Relaxed structures: CaLa on amorphous Al2O3

The learned potential PET-MAD made the oxide and the electrode by melting and quenching. DFT then relaxed the atoms toward forces of 0.1 eV/Å.

A periodic stack of oxide and electrode (Al58Ca15La15O87), relaxed in r2SCAN:
175
Lattice="10.5 0 0 0 10.5 0 0 0 26.2436" pbc="T T T"
O 9.112 4.45 0.003
O 6.234 3.753 0.068
Al 0.403 0.607 0.294
O 6.517 6.211 0.32
Al 5.759 2.079 0.431
O 4.002 1.602 0.555
O 1.739 9.937 0.608
Al 2.6 2.709 0.782
Al 3.544 10.313 0.813
O 1.077 6.223 0.912
Al 1.056 8.078 0.868
Al 7.536 4.856 0.993
Al 5.629 7.701 1.056
O 9.676 8.401 1.136
Al 10.258 5.162 1.23
O 3.951 6.871 1.206
O 4.927 9.529 1.671
O 8.806 6.024 1.948
O 10.4 1.066 1.963
O 6.368 1.549 1.995
O 2.331 2.401 2.51
O 0.28 4.076 2.535
Al 8.413 7.896 2.451
O 1.806 8.145 2.506
O 7.504 4.099 2.593
O 6.574 7.538 2.587
O 7.877 9.708 2.564
Al 6.176 10.389 2.652
Al 3.036 6.783 2.793
O 2.83 5.039 2.916
Al 0.58 2.368 2.981
Al 9.205 0.274 3.056
Al 6.852 2.663 3.412
O 8.434 1.736 3.628
Al 3.349 3.498 3.581
Al 8.409 5.361 3.677
O 4.955 2.84 3.897
Al 1.099 4.948 4.045
O 8.993 7.295 4.032
O 4.187 7.225 4.133
Al 0.93 8.327 4.061
O 10.222 9.72 4.131
Al 5.959 7.108 4.229
O 5.648 0.219 4.309
O 1.478 6.628 4.449
O 6.88 5.668 4.586
O 0.241 2.079 4.697
O 9.813 4.816 4.716
O 2.172 3.732 4.93
O 7.225 3.147 5.19
Al 8.934 2.36 5.326
O 2.057 8.924 5.258
Al 4.929 1.713 5.425
O 6.767 8.298 5.359
O 3.187 1.165 5.649
Al 3.216 7.621 5.624
Al 8.418 7.618 5.682
Al 5.788 9.727 5.801
Al 6.094 4.442 5.915
Al 9.967 10.189 5.9
O 8.664 0.788 6.091
Al 1.578 2.105 6.053
O 4.307 8.918 6.309
O 4.917 3.147 6.542
Al 9.666 4.944 6.518
Al 2.675 10.105 6.478
O 0.921 0.355 6.646
O 9.401 8.712 6.627
O 5.748 0.687 6.778
O 8.546 6.247 6.763
O 9.287 3.267 6.923
Ca 3.153 4.585 6.92
O 2.871 6.821 7.145
O 0.677 5.243 7.362
Ca 7.609 1.573 7.883
Ca 4.131 1.632 8.307
Al 1.43 6.615 8.305
Ca 8.745 7.55 8.604
Ca 4.145 8.203 8.66
Ca 0.842 9.98 8.842
La 0.453 3.337 8.991
Ca 3.766 4.505 11.035
Ca 7.794 4.253 11.105
Ca 0.884 7.155 11.324
La 5.79 0.832 11.688
La 9.106 0.803 11.783
La 2.192 0.892 11.862
Ca 7.592 7.798 12.082
La 0.69 3.759 13.494
La 4.067 8.26 13.479
La 0.385 9.862 13.976
La 4.211 2.285 14.229
La 5.757 5.238 14.334
La 8.15 2.823 14.428
La 7.145 9.839 14.937
La 9.735 6.453 14.962
La 3.648 9.575 16.52
La 6.559 6.956 16.777
Ca 1.254 1.899 16.852
Ca 2.608 5.717 16.887
La 5.403 2.748 17.214
Ca 10.131 9.026 17.606
Ca 8.971 4.15 17.743
O 3.637 8.89 18.867
Ca 6.951 10.364 18.91
O 1.13 0.014 18.985
O 0.205 2.729 19.01
O 6.598 8.014 19.037
O 2.207 5.22 19.253
Al 6.261 5.039 19.382
O 5.871 3.246 19.518
Al 0.686 6.581 19.486
O 9.155 10.298 19.474
Al 10.376 1.098 19.691
Al 4.929 7.974 19.692
O 4.74 6.15 19.797
Al 2.249 9.45 19.823
Al 1.133 3.923 19.947
O 9.568 7.544 19.892
Al 7.793 7.168 20.093
O 1.758 7.804 20.467
Al 3.555 4.95 20.554
Al 9.372 9.091 20.739
O 2.486 3.351 20.867
O 0.248 5.175 20.898
O 7.166 5.744 20.945
O 7.016 0.915 21.018
O 5.205 9.216 20.959
Al 5.856 2.471 21.153
O 7.803 8.588 21.341
O 2.443 10.366 21.362
O 10.122 1.425 21.468
O 4.768 4.008 21.654
O 4.519 1.391 21.87
O 7.36 3.136 21.978
O 10.428 9.435 22.035
Al 6.789 9.885 22.029
O 3.19 5.896 22.083
Al 2.291 7.382 22.113
Al 4.123 10.047 22.116
Al 8.43 1.696 22.17
Al 3.221 2.534 22.242
Al 7.315 4.836 22.442
Al 1.018 0.375 22.468
Al 0.061 5.413 22.643
O 0.757 7.016 22.965
O 3.236 8.581 23.001
O 8.034 0.231 23.187
O 1.827 1.795 23.167
Al 4.28 4.982 23.217
O 8.881 5.143 23.229
O 5.56 9.851 23.31
Al 10.469 8.522 23.562
O 3.404 3.527 23.723
O 6.08 5.093 23.675
O 0.578 4.262 23.961
O 8.879 2.436 24.052
O 1.136 9.821 24.081
Al 1.855 3.121 24.512
Al 9.398 4.018 24.55
O 9.2 8.107 24.583
Al 2.63 8.998 24.622
Al 8.17 1.017 24.763
O 4.083 5.828 24.902
Al 5.748 9.887 25.03
O 6.5 0.992 25.448
Al 5.668 5.223 25.394
O 4.024 9.728 25.44
O 2.058 7.664 25.585
O 9.269 0.142 25.852
O 1.303 2.02 25.934
Al 8.63 8.896 25.971
O 2.472 4.194 26.133
O 6.776 8.809 26.061
Al 2.77 6.031 26.17

A periodic stack of oxide and electrode (Al58Ca15La15O87), relaxed in r2SCAN:
175
Lattice="10.5 0 0 0 10.5 0 0 0 26.8002" pbc="T T T"
O 4.996 2.264 0.068
O 0.018 7.23 0.065
Al 6.072 8.47 0.11
O 6.139 10.186 0.195
O 7.193 3.969 0.371
Al 5.494 3.943 0.53
O 7.829 8.046 0.538
O 0.635 1.487 0.68
Al 0.959 3.244 0.735
Al 2.773 5.196 0.838
Al 6.021 1.113 1.095
O 4.775 7.937 1.155
O 0.927 9.385 1.156
Al 8.263 3.293 1.526
O 2.563 3.515 1.568
O 10.012 3.814 1.604
O 7.716 1.555 1.713
Al 0.657 7.68 1.822
O 1.923 6.326 1.907
Al 1.008 0.404 2.12
Al 7.983 7.611 2.223
O 5.191 3.91 2.327
O 9.544 6.819 2.451
O 4.995 1.243 2.561
Al 3.691 2.632 2.658
O 2.563 0.851 2.784
O 6.557 6.7 2.756
Al 4.913 7.502 2.812
Al 8.402 0.404 2.927
Al 9.75 5.08 2.905
O 8.074 4.373 2.995
O 10.146 0.471 3.232
Al 6.389 4.947 3.218
O 7.835 9.141 3.151
Al 4.012 0.061 3.458
O 4.012 6.191 3.584
O 1.236 7.962 3.62
Al 2.172 6.337 3.723
O 4.585 8.912 3.905
O 0.632 5.206 4.005
O 3.151 3.055 4.336
O 8.027 1.054 4.495
O 6.165 5.113 4.926
Al 7.821 8.785 4.951
O 4.09 0.642 5.12
Al 0.573 8.654 5.11
Al 9.733 0.713 5.298
O 9.451 9.355 5.311
Al 1.676 2.938 5.446
Al 4.375 5.664 5.427
O 0.045 2.288 5.468
O 2.486 6.043 5.483
Al 4.269 2.439 5.701
O 1.309 10.146 5.652
Al 0.574 5.651 5.778
O 7.845 7.266 5.761
Al 4.926 8.883 5.797
O 6.524 9.708 5.795
Al 7.137 0.923 6.022
O 9.277 4.965 6.023
Al 7.547 5.559 6.037
O 4.767 7.198 6.236
Al 2.78 0.226 6.333
O 5.953 2.196 6.322
O 0.471 7.356 6.321
O 4.313 4.122 6.484
O 2.688 1.976 6.634
O 1.15 4.183 6.63
O 8.68 0.809 6.876
Al 9.908 3.485 6.966
O 3.79 9.496 7.092
O 6.829 4.989 7.531
Ca 2.718 7.346 7.492
Ca 9.187 8.078 7.601
Al 5.727 3.573 7.672
La 2.625 3.483 8.684
Ca 9.014 1.276 9.003
La 6.108 6.259 9.488
La 4.751 10.099 9.556
La 9.679 4.939 10.549
Ca 1.097 8.877 10.797
Ca 5.551 3.028 10.92
La 2.709 5.452 11.201
La 7.88 8.566 11.373
La 1.86 1.972 11.953
Ca 8.297 1.582 12.609
La 4.318 7.884 12.578
La 7.069 5.594 13.241
La 4.374 0.643 13.436
Ca 0.499 6.589 13.906
Ca 0.645 10.059 14.449
Ca 0.009 3.264 14.866
La 3.744 4.282 14.999
Ca 7.462 9.351 15.268
La 4.335 7.488 15.728
La 6.68 2.746 15.807
La 3.378 1.027 16.219
La 8.034 5.688 16.577
Ca 9.475 1.131 17.727
Ca 0.729 7.818 17.659
Ca 0.814 4.109 18.459
Ca 4.768 4.035 18.761
Ca 6.861 8.208 19.103
Al 7.96 3.744 19.205
O 9.516 2.805 19.514
O 1.843 7.946 19.639
O 2.668 4.924 19.709
Al 3.113 6.7 19.866
O 6.53 2.777 20.077
O 6.036 10.001 20.204
Al 9.453 6.544 20.283
O 8.033 5.372 20.402
O 1.468 2.455 20.544
O 4.679 7.518 20.451
Al 6.794 1.038 20.606
O 8.768 8.234 20.576
O 3.206 10.228 20.63
O 0.315 10.495 20.566
Al 1.654 9.328 20.655
Al 10.204 1.832 20.844
O 8.506 0.77 20.878
O 3.892 2.714 21.04
Al 4.68 9.235 20.98
Al 2.485 3.882 21.108
Al 2.761 1.342 21.194
Al 9.292 9.735 21.284
O 5.276 4.972 21.425
Al 5.546 3.15 21.722
Al 7.004 5.268 21.807
O 2.84 6.446 21.765
O 10.226 6.358 21.995
O 5.956 1.361 22.132
Al 4.627 6.628 22.282
O 1.377 8.756 22.329
O 10.189 2.428 22.549
O 7.359 3.672 22.468
Al 1.357 6.994 22.518
O 4.696 8.694 22.671
O 2.038 0.912 22.758
O 6.566 6.678 22.778
O 2.185 3.835 22.86
O 9.602 9.933 23.056
Al 8.739 3.037 23.395
Al 0.911 10.108 23.527
O 5.077 3.253 23.583
Al 1.324 2.336 23.659
Al 9.75 5.967 23.705
Al 6.078 1.816 23.817
Al 3.579 4.062 24.009
O 4.085 5.823 24.02
Al 5.181 9.547 24.122
O 7.833 1.606 24.209
O 9.345 4.41 24.237
O 0.922 6.416 24.16
Al 7.123 7.479 24.22
O 7.002 9.306 24.199
Al 8.497 10.422 24.384
O 4.912 0.722 24.569
O 8.814 7.235 24.636
O 0.494 1.123 24.699
O 2.786 2.732 24.986
O 1.315 9.232 25.054
O 4.304 8.617 25.312
Al 4.373 6.671 25.595
O 6.134 7.103 25.624
Al 3.775 1.464 25.773
Al 1.139 6.335 25.871
O 9.371 9.88 25.855
Al 2.751 8.948 26.066
Al 0.677 0.139 26.194
Al 9.189 8.141 26.191
O 2.684 7.086 26.267
O 2.77 0.198 26.441
O 1.395 4.715 26.531
O 4.33 5.154 26.735

A periodic stack of oxide and electrode (Al58Ca15La15O87), relaxed in r2SCAN:
175
Lattice="10.5 0 0 0 10.5 0 0 0 27.1395" pbc="T T T"
Al 3.931 1.508 0.067
O 4.818 3.039 0.117
O 5.871 7.747 0.25
O 5.287 0.177 0.408
Al 2.156 5.798 0.452
Al 4.618 9.039 0.47
Al 9.406 5.687 0.629
Al 10.067 10.011 0.573
Al 6.421 3.438 0.737
O 1.451 9.951 0.677
Al 6.997 0.275 0.849
O 8.791 3.978 0.815
O 10.115 1.247 0.966
O 7.351 1.976 1.001
O 2.33 7.43 1.208
Al 1.484 1.109 1.33
O 0.502 5.487 1.266
O 8.358 6.885 1.302
Al 6.626 6.666 1.484
O 5.925 5.022 1.577
O 3.247 1.455 1.835
Al 9.114 2.455 1.837
O 2.692 4.755 1.94
O 9.82 8.957 1.94
O 4.25 9.077 2.235
Al 4.337 4.957 2.449
O 7.079 9.767 2.358
O 0.402 2.973 2.708
Al 1.111 4.577 2.733
Al 3.053 7.854 2.75
Al 8.305 8.39 2.706
O 0.942 0.379 3.06
O 6.85 7.311 3.13
O 4.236 6.575 3.212
Al 0.337 9.271 3.347
Al 5.53 9.778 3.314
Al 3.882 1.959 3.383
O 8.315 2.289 3.367
O 4.628 3.613 3.541
O 5.406 1.026 3.696
O 1.775 8.299 3.929
Al 0.871 1.823 4.035
O 9.322 8.741 4.22
Al 7.023 1.706 4.335
Al 5.605 7.106 4.375
O 2.561 2.025 4.508
O 1.092 5.009 4.497
O 5.325 8.797 4.753
Al 5.166 4.086 5.195
O 7.612 0.438 5.375
O 6.559 3.054 5.446
O 5.659 5.735 5.389
O 0.073 1.546 5.512
Al 1.783 7.941 5.782
Al 2.362 4.955 5.892
Al 10.393 5.432 5.887
Al 9.225 8.352 5.934
O 0.108 7.205 5.974
O 2.873 6.624 6.109
Al 9.108 0.928 6.2
O 3.761 3.997 6.227
O 8.755 5.026 6.187
O 7.696 7.634 6.329
Ca 2.177 1.347 6.735
Al 7.729 3.644 6.681
O 1.769 9.436 6.676
Ca 6.35 9.507 6.714
O 9.518 9.814 6.908
O 1.012 4.65 7.032
O 8.505 2.207 7.276
Al 7.893 6.28 7.503
Ca 4.648 5.799 7.604
O 6.82 4.725 7.764
Al 0.525 9.666 8.023
O 0.689 0.91 8.412
Al 0.743 4.489 8.928
Ca 9.074 1.464 9.316
La 3.268 8.938 9.588
La 5.22 1.189 10.085
La 7.334 4.793 10.164
La 10.103 7.396 10.255
La 1.743 1.562 10.431
La 6.293 8.053 10.398
Ca 3.381 5.406 11.245
La 10.107 4.104 11.753
La 7.506 10.345 12.391
La 0.347 9.636 12.623
La 3.821 9.497 12.764
La 7.966 7.035 13.356
Ca 6.347 3.576 13.515
Ca 1.219 6.396 14.235
Ca 2.731 2.786 14.383
Ca 9.687 2.161 15.056
La 5.015 7.207 15.156
Ca 5.805 0.553 15.667
La 2.39 9.637 15.748
Ca 9.037 9.051 16.076
Ca 8.397 5.46 16.852
Ca 4.942 3.885 17.515
La 1.692 6.458 18.029
La 5.636 8.467 18.282
Ca 8.484 1.211 18.521
Ca 1.749 1.759 18.659
O 9.52 5.736 18.803
Al 9.27 7.576 19.017
O 10.318 2.603 19.622
O 0.543 7.868 19.573
O 4.501 4.033 19.717
Al 10.151 4.417 19.765
O 1.349 4.935 19.914
Al 5.16 5.708 20.049
O 3.117 1.355 20.439
O 8.41 8.04 20.563
O 8.729 0.718 20.75
Al 3.984 2.828 20.902
Al 4.003 10.378 21.026
O 9.013 4.025 21.139
O 6.629 5.754 21.118
Al 1.191 8.237 21.145
Al 9.475 2.253 21.162
O 3.841 6.266 21.225
Al 2.33 5.362 21.298
O 2.836 8.891 21.263
Al 8.865 9.586 21.384
O 5.239 2.361 21.932
Al 7.236 7.427 21.869
O 2.811 3.778 21.955
O 0.076 9.367 21.999
Al 7.725 4.783 22.125
O 1.393 6.688 22.09
Al 3.92 7.774 22.217
O 5.642 8.027 22.349
O 7.717 9.202 22.638
O 9.849 2.088 22.876
O 4.394 10.254 22.895
O 8.177 6.301 22.959
Al 6.12 9.755 23.226
Al 5.974 2.564 23.435
O 7.369 3.613 23.351
Al 3.068 3.744 23.692
O 6.881 1.032 23.847
Al 0.296 9.43 23.778
O 10.464 5.053 23.889
Al 1.205 6.388 23.898
O 3.278 7.897 23.91
Al 0.033 3.309 24.02
Al 8.605 1.401 24.051
O 2.7 5.403 24.062
O 10.441 7.679 24.095
O 1.706 2.718 24.294
O 4.651 3.438 24.426
Al 9.117 6.467 24.433
O 1.727 10.192 24.472
O 9.386 10.325 24.456
Al 3.765 9.634 24.605
O 5.614 9.127 24.869
O 5.261 6.205 25.142
O 9.289 2.675 25.209
Al 3.459 6.602 25.235
O 7.935 7.682 25.248
Al 2.115 1.254 25.262
O 3.803 0.797 25.469
Al 6.199 7.618 25.549
Al 8.836 9.111 25.66
Al 4.997 4.445 25.899
O 9.171 5.529 26.005
O 1.696 6.803 25.953
Al 8.474 3.909 26.136
O 6.763 4.131 26.254
O 3.439 8.714 26.324
O 10.387 8.776 26.425
O 3.579 5.327 26.627
O 2.062 1.867 26.903
Al 1.675 8.441 26.883
O 8.26 10.048 27.018
